Tetragonal Zr2GeSbTe2 from first principles

Zr2GeSbTe2 was built from Zr2GeAsTe2 (P-4m2; itself a constructed crystal) by replacing As by Sb.

We optimised the atoms and lattice with plane-wave r2SCAN+D3(BJ) in VASP, keeping the symmetry. We then ran the hybrid HSE06+D3(BJ) (VASP) on the result. For comparison we relaxed it with rev-vdW-DF2 (VASP).

Computing times, on virtual CPUs of a shared Intel Xeon server
Method | k-points | One run
r2SCAN+D3(BJ) (VASP) | 9×9×4 | 3.5 min on 1 CPU
rev-vdW-DF2 (VASP) | 9×9×4 | 2 min on 1 CPU
rSCAN (VASP) | 9×9×4 | 4.4 min on 1 CPU
MS-PBEl (VASP) | 9×9×4 | 4.6 min on 1 CPU
HSE06+D3(BJ) (VASP) | 8×8×4 | 12 min on 16 CPUs
One run is the wall time to compute the 6-atom cell from scratch, at fixed geometry with those k-points, plus any analysis of its bands, orbitals and charges, which differs between methods. HSE06+D3(BJ) (VASP) takes its exact exchange from every second k-point along each axis.

Optical values are for the mean permittivity over polarisations, from direct transitions, broadened by 0.1 eV or more, and lack excitons, local fields and phonons. They have a k-mesh of their own (18×18×8), which can leave them a few per cent off. Free electrons have Gaussian fillings of 0.2 eV here, and an assumed damping of 0.1 eV. In tests on known metals, the reflectance of orange or red light was typically 5 points off, but up to 30 in coloured ones such as copper and gold. In tests on known crystals, the index and extinction at 193 nm were typically 0.1 off, and at times 0.6. HSE06+D3(BJ) tends to make a metal's bands too wide and its moments too large, so a GGA is often nearer to measurement. The density of states is a broadened average over interpolated bands, and can be 20% or more from the value at the Fermi level itself.

The crystal is tetragonal, P-4m2 (No. 115), with a = 4.010 Å, c = 8.597 Å. Its sites are Ge 1a (0, 0, 0); Sb 1b (1/2, 1/2, 0); Zr 2g (1/2, 0, 0.253); Te 2g (0, 1/2, 0.378).

Property | r2SCAN+D3(BJ) | HSE06+D3(BJ) | rev-vdW-DF2
Formation energy (eV/atom) | −0.870 | n/a | −0.767
Volume per atom (Å³) | 23.04 | n/a | 23.27
Reflectance at 589 nm (%) | 49.3 | n/a | 51.5
Refractive index at 589 nm | 4.19 | n/a | 4.15
Extinction coefficient at 193 nm | 2.57 | n/a | 2.41
Density of states at E_F (states/eV per atom) | 0.32 | 0.24 | 0.37
Highest phonon at Γ (cm⁻¹) | n/a | n/a | 219

It has no band gap in r2SCAN+D3(BJ), and the states at the Fermi level are mainly Zr d. It has none in HSE06+D3(BJ) either.

At 0 K, rev-vdW-DF2 finds no imaginary vibration at the zone centre.